Relaxed structures: I4/mcm Zr2Ni(110) on F-43m InSb(111)A

3 cells of Zr2Ni(110) on 4 of InSb(111)A, with [1-1-3] along [10-1]; the film is strained by +1.8% and +1.2% in the plane and −1.6% along its normal. The learned potential PET-MAD placed the film on the substrate, for up to three pairs of terminations. DFT then relaxed up to 6 Å on each side of the interface, with the rest of the substrate held and the rest of the film rigid, and the same atoms of each slab alone.

The interface (24 In, 18 Ni, 24 Sb and 36 Zr atoms), relaxed in r2SCAN+rVV10:
102
Lattice="9.2313 0 0 -4.6157 7.9946 0 0 0 50.4" pbc="T T F"
In 9.188 0.015 7.22
Sb -2.288 3.994 9.753
Sb 2.289 3.996 9.759
Sb 0.003 7.962 9.755
Sb 4.62 7.984 10.158
In 2.422 1.385 10.816
In 6.815 1.385 10.815
In 4.617 5.19 10.813
In -0.002 5.319 10.802
Sb 2.308 1.332 13.668
Sb 6.923 1.332 13.668
Sb 0 5.33 13.668
Sb 4.616 5.33 13.668
In 0 2.665 14.611
In 4.616 2.665 14.611
In -2.308 6.662 14.611
In 2.308 6.662 14.611
Sb 0 2.665 17.437
Sb 4.616 2.665 17.437
Sb -2.308 6.662 17.437
Sb 2.308 6.662 17.437
In 0 0 18.379
In 4.616 0 18.379
In -2.308 3.997 18.379
In 2.308 3.997 18.379
Sb 0 0 21.206
Sb 4.616 0 21.206
Sb -2.308 3.997 21.206
Sb 2.308 3.997 21.206
In 2.308 1.332 22.148
In 6.923 1.332 22.148
In 0 5.33 22.148
In 4.616 5.33 22.148
Sb 2.301 1.231 24.923
Sb -0.052 5.351 24.945
Sb 4.529 5.254 24.996
Sb 7.077 1.414 25.065
In 4.611 2.546 25.839
In 2.249 6.707 25.837
In -2.397 6.583 25.912
In 0.197 2.75 26.028
In 1.347 3.398 28.478
Sb 4.13 2.407 28.69
Sb 1.988 6.292 28.678
Sb -2.802 6.92 28.723
In 4.376 5.071 29.945
In -0.355 7.681 29.974
Sb -0.804 2.355 30.119
Zr 5.617 2.363 31.348
Zr 1.024 4.937 31.331
Zr 2.551 7.701 31.345
Zr 2.463 2.414 31.38
Zr -2.021 5.047 31.359
Zr -3.616 7.761 31.406
Zr 4.083 5.045 32.83
Zr -0.518 7.705 32.856
Zr -0.555 2.372 32.961
Ni 4.066 2.378 33.534
Ni 6.383 3.73 33.534
Ni 1.781 6.367 33.527
Ni 1.77 1.032 33.584
Ni -0.533 5.034 33.555
Ni 4.093 7.693 33.572
Zr 6.387 1.022 34.321
Zr 1.778 3.704 34.315
Zr -2.825 6.357 34.317
Zr 0.225 1.045 35.842
Zr 3.341 0.994 35.826
Zr -1.283 3.679 35.839
Zr 4.849 3.704 35.811
Zr 3.322 6.322 35.816
Zr 0.236 6.389 35.825
Zr 6.397 1.026 37.319
Zr 1.781 3.691 37.319
Zr -2.834 6.356 37.319
Ni 1.78 1.024 38.076
Ni 4.089 2.358 38.074
Ni 6.396 3.689 38.076
Ni -0.527 5.022 38.074
Ni 1.78 6.354 38.076
Ni 4.089 7.687 38.074
Zr -0.527 2.358 38.839
Zr 4.089 5.023 38.839
Zr -0.527 7.687 38.839
Zr 5.638 2.331 40.359
Zr 2.533 2.382 40.361
Zr -2.082 5.047 40.361
Zr 1.022 4.996 40.359
Zr -3.593 7.661 40.359
Zr 2.533 7.712 40.361
Zr -0.531 2.361 41.772
Zr 4.084 5.026 41.772
Zr -0.531 7.691 41.772
Ni 1.773 1.028 42.576
Ni 4.088 2.359 42.577
Ni 6.389 3.692 42.576
Ni -0.528 5.024 42.577
Ni 1.773 6.357 42.576
Ni 4.088 7.688 42.577
Zr 6.395 1.026 43.2
Zr 1.78 3.691 43.2
Zr -2.836 6.356 43.2

The strained slab of I4/mcm Zr2Ni(110) alone (18 Ni and 36 Zr atoms), relaxed in r2SCAN+rVV10:
54
Lattice="9.2313 0 0 -4.6157 7.9946 0 0 0 25.6" pbc="T T F"
Zr 2.423 0.449 7.03
Zr 8.407 0.548 7.031
Zr 7.038 3.115 7.031
Zr 3.791 3.215 7.03
Zr 2.422 5.776 7.031
Zr -0.824 5.881 7.031
Zr 5.415 0.5 8.168
Zr 0.8 3.164 8.167
Zr 5.415 5.829 8.168
Ni 0.8 0.498 9.033
Ni 5.416 3.163 9.033
Ni 0.8 5.828 9.034
Ni 3.108 1.831 9.073
Ni -1.508 4.496 9.072
Ni 3.107 7.161 9.072
Zr 7.724 1.831 9.828
Zr 3.108 4.495 9.828
Zr -1.508 7.161 9.828
Zr 4.659 1.806 11.272
Zr 1.557 1.854 11.272
Zr 0.044 4.47 11.272
Zr 6.173 4.519 11.272
Zr 4.659 7.135 11.272
Zr 1.557 7.184 11.272
Zr 7.724 1.829 12.77
Zr 3.108 4.494 12.77
Zr -1.507 7.159 12.77
Ni 0.8 0.496 13.525
Ni 3.107 1.828 13.527
Ni 5.416 3.161 13.525
Ni -1.509 4.492 13.527
Ni 0.8 5.826 13.525
Ni 3.107 7.157 13.527
Zr 5.416 0.496 14.29
Zr 0.8 3.161 14.29
Zr 5.416 5.826 14.29
Zr 2.349 0.47 15.81
Zr 8.476 0.521 15.812
Zr 6.965 3.135 15.81
Zr 3.86 3.185 15.812
Zr 2.349 5.799 15.81
Zr -0.755 5.85 15.812
Zr 5.411 0.499 17.223
Zr 0.796 3.164 17.223
Zr 5.411 5.829 17.223
Ni 0.799 0.497 18.027
Ni 3.1 1.831 18.027
Ni 5.415 3.162 18.027
Ni -1.516 4.496 18.027
Ni 0.799 5.827 18.027
Ni 3.1 7.161 18.027
Zr 7.722 1.83 18.651
Zr 3.107 4.495 18.651
Zr -1.509 7.16 18.651

The interface (24 In, 18 Ni, 24 Sb and 36 Zr atoms), relaxed in r2SCAN+rVV10:
102
Lattice="9.2313 0 0 -4.6157 7.9946 0 0 0 48" pbc="T T F"
Sb 4.703 0.044 6.962
Sb 9.156 0.042 6.966
Sb 6.927 3.902 6.963
In -0.515 5.628 8.249
In 2.316 0.722 8.254
In 6.93 1.331 8.26
In 5.147 5.63 8.256
Sb 2.31 1.347 11.01
Sb 0.013 5.321 11.01
Sb 4.603 5.32 11.011
Sb 6.924 1.331 11.074
In 0 2.665 11.968
In 4.616 2.665 11.968
In -2.308 6.662 11.968
In 2.308 6.662 11.968
Sb 0 2.665 14.794
Sb 4.616 2.665 14.794
Sb -2.308 6.662 14.794
Sb 2.308 6.662 14.794
In 0 0 15.737
In 4.616 0 15.737
In -2.308 3.997 15.737
In 2.308 3.997 15.737
Sb 0 0 18.563
Sb 4.616 0 18.563
Sb -2.308 3.997 18.563
Sb 2.308 3.997 18.563
In 2.308 1.332 19.505
In 6.923 1.332 19.505
In 0 5.33 19.505
In 4.616 5.33 19.505
Sb 2.308 1.332 22.332
Sb 6.923 1.332 22.332
Sb 0 5.33 22.332
Sb 4.616 5.33 22.332
In 4.615 2.645 23.291
In -0.022 2.653 23.279
In -2.278 6.68 23.3
In 2.292 6.676 23.277
In 1.403 3.54 25.497
Sb 4.032 2.504 26.104
Sb 1.871 6.315 26.09
Sb -1.97 6.851 26.19
Sb 7.687 1.784 26.644
In 6.042 4.441 27.129
In 4.558 7.047 27.128
In 5.379 0.483 27.853
Sb 0.747 3.123 28.19
Zr 2.349 0.493 28.984
Zr -0.736 5.823 28.991
Zr 3.834 3.169 29.102
Zr 2.331 5.779 29.127
Zr 7.05 3.069 29.449
Zr 8.474 0.607 29.459
Zr 5.423 5.819 30.11
Zr 5.39 0.479 30.713
Zr 0.801 3.17 30.944
Ni 3.105 1.79 31.346
Ni 0.772 5.833 31.348
Ni 0.844 0.437 31.405
Ni 5.377 3.188 31.387
Ni -1.541 4.555 31.404
Ni 3.113 7.104 31.391
Zr -1.567 7.126 32.002
Zr 3.186 4.519 32.066
Zr 7.693 1.809 32.316
Zr 6.165 4.489 33.635
Zr 4.631 7.135 33.635
Zr 1.552 1.843 33.71
Zr 4.639 1.782 33.659
Zr 0.028 4.466 33.708
Zr 1.539 7.169 33.654
Zr 7.708 1.815 35.151
Zr 3.092 4.479 35.151
Zr -1.524 7.144 35.151
Ni 0.784 0.481 35.906
Ni 3.091 1.813 35.907
Ni 5.399 3.146 35.906
Ni -1.525 4.478 35.907
Ni 0.784 5.811 35.906
Ni 3.091 7.142 35.907
Zr 5.399 0.481 36.67
Zr 0.784 3.146 36.67
Zr 5.399 5.811 36.67
Zr 2.333 0.455 38.19
Zr 8.46 0.506 38.193
Zr 6.948 3.12 38.19
Zr 3.844 3.171 38.193
Zr -0.772 5.835 38.193
Zr 2.333 5.784 38.19
Zr 5.395 0.484 39.604
Zr 0.779 3.149 39.604
Zr 5.395 5.814 39.604
Ni 0.783 0.482 40.408
Ni 3.084 1.816 40.407
Ni 5.399 3.147 40.408
Ni -1.532 4.481 40.407
Ni 0.783 5.812 40.408
Ni 3.084 7.146 40.407
Zr 7.706 1.815 41.032
Zr 3.09 4.48 41.032
Zr -1.525 7.145 41.032

The interface (24 In, 18 Ni, 24 Sb and 36 Zr atoms), relaxed in r2SCAN+rVV10:
102
Lattice="9.2313 0 0 -4.6157 7.9946 0 0 0 48" pbc="T T F"
Sb 4.703 0.044 7.122
Sb 9.156 0.042 7.126
Sb 6.927 3.902 7.124
In 2.316 0.722 8.414
In 6.93 1.331 8.42
In -0.515 5.628 8.409
In 5.147 5.63 8.416
Sb 2.31 1.347 11.17
Sb 6.924 1.331 11.234
Sb 0.013 5.321 11.17
Sb 4.603 5.32 11.171
In 0 2.665 12.128
In 4.616 2.665 12.128
In -2.308 6.662 12.128
In 2.308 6.662 12.128
Sb 0 2.665 14.955
Sb 4.616 2.665 14.955
Sb -2.308 6.662 14.955
Sb 2.308 6.662 14.955
In 0 0 15.897
In 4.616 0 15.897
In -2.308 3.997 15.897
In 2.308 3.997 15.897
Sb 0 0 18.723
Sb 4.616 0 18.723
Sb -2.308 3.997 18.723
Sb 2.308 3.997 18.723
In 2.308 1.332 19.665
In 6.923 1.332 19.665
In 0 5.33 19.665
In 4.616 5.33 19.665
Sb 2.308 1.332 22.492
Sb 6.923 1.332 22.492
Sb 0 5.33 22.492
Sb 4.616 5.33 22.492
In 0.006 2.652 23.338
In 2.309 6.683 23.347
In 4.617 2.682 23.463
In -2.298 6.659 23.824
In 2.111 3.961 25.245
Sb 5.962 3.149 26.042
Sb -0.562 2.011 26.109
Sb 1.544 6.854 26.108
Sb -2.18 6.782 27.465
In 4.548 1.199 27.609
In -0.435 4.333 27.764
In 3.894 7.291 27.815
Sb 2.901 3.753 28.043
Zr 5.74 4.024 28.894
Zr 1.12 1.469 28.998
Zr 1.2 6.698 29.028
Ni -1.169 7.955 29.649
Ni -3.473 6.664 29.681
Ni -1.167 2.699 29.791
Ni 1.15 4.074 29.844
Ni 3.514 5.416 29.848
Ni 5.861 1.335 29.851
Zr -1.165 5.347 30.595
Zr 8.131 0.056 30.728
Zr 3.546 2.578 30.666
Zr 1.952 0.007 31.973
Zr 6.61 2.662 32.042
Zr 5.063 5.294 32.041
Zr 0.49 2.627 32.057
Zr 1.979 5.339 32.064
Zr 0.427 7.94 32.054
Zr 3.534 2.641 33.581
Zr -1.103 5.324 33.564
Zr 3.527 7.979 33.606
Ni 5.836 1.318 34.309
Ni -1.088 2.65 34.31
Ni 1.221 3.983 34.309
Ni 3.528 5.315 34.31
Ni -3.395 6.648 34.309
Ni -1.088 7.979 34.31
Zr 1.222 1.318 35.066
Zr 5.838 3.983 35.066
Zr 1.222 6.648 35.066
Zr 4.283 1.343 36.572
Zr 7.387 1.295 36.573
Zr -0.332 4.008 36.572
Zr 2.772 3.96 36.573
Zr -1.844 6.625 36.573
Zr 4.283 6.673 36.572
Zr 1.218 1.318 38.057
Zr 5.833 3.983 38.057
Zr 1.218 6.647 38.057
Ni 5.832 1.321 38.824
Ni -1.092 2.652 38.823
Ni 1.217 3.986 38.824
Ni 3.524 5.317 38.823
Ni -3.399 6.651 38.824
Ni -1.092 7.982 38.823
Zr 3.523 2.653 39.735
Zr -1.093 5.318 39.735
Zr 3.523 7.983 39.735
Zr 1.936 0.08 40.887
Zr 0.498 2.57 40.873
Zr 6.552 2.745 40.887
Zr 5.114 5.234 40.873
Zr 1.936 5.41 40.887
Zr 0.498 7.899 40.873

The strained slab of I4/mcm Zr2Ni(110) alone (18 Ni and 36 Zr atoms), relaxed in r2SCAN+rVV10:
54
Lattice="9.2313 0 0 -4.6157 7.9946 0 0 0 25.6" pbc="T T F"
Zr 1.221 1.317 7.001
Zr 5.834 3.984 7.001
Zr 1.221 6.645 7
Ni 5.835 1.317 7.57
Ni -1.087 2.651 7.565
Ni 1.219 3.984 7.569
Ni 3.528 5.316 7.564
Ni -3.397 6.648 7.568
Ni -1.087 7.98 7.565
Zr 3.527 2.652 8.39
Zr -1.089 5.316 8.389
Zr 3.527 7.982 8.388
Zr 1.979 0.006 9.796
Zr 0.462 2.632 9.795
Zr 6.594 2.671 9.796
Zr 1.979 5.335 9.797
Zr 5.078 5.297 9.796
Zr 0.462 7.961 9.795
Zr 3.528 2.652 11.341
Zr -1.087 5.316 11.341
Zr 3.529 7.982 11.341
Ni 5.836 1.32 12.072
Ni -1.089 2.651 12.073
Ni 1.22 3.985 12.072
Ni 3.527 5.316 12.073
Ni -3.396 6.649 12.072
Ni -1.089 7.981 12.073
Zr 1.222 1.319 12.829
Zr 5.837 3.984 12.829
Zr 1.221 6.649 12.829
Zr 4.283 1.344 14.335
Zr 7.387 1.297 14.337
Zr -0.333 4.009 14.335
Zr 2.771 3.962 14.337
Zr -1.844 6.627 14.337
Zr 4.283 6.674 14.335
Zr 1.217 1.319 15.82
Zr 5.833 3.984 15.82
Zr 1.217 6.649 15.82
Ni 5.832 1.323 16.587
Ni -1.092 2.654 16.586
Ni 1.216 3.988 16.587
Ni 3.523 5.319 16.586
Ni -3.4 6.652 16.587
Ni -1.092 7.984 16.586
Zr 3.523 2.655 17.498
Zr -1.093 5.319 17.498
Zr 3.523 7.984 17.498
Zr 0.498 2.571 18.636
Zr 5.113 5.236 18.636
Zr 0.498 7.901 18.636
Zr 1.936 0.082 18.651
Zr 6.551 2.746 18.651
Zr 1.936 5.411 18.651
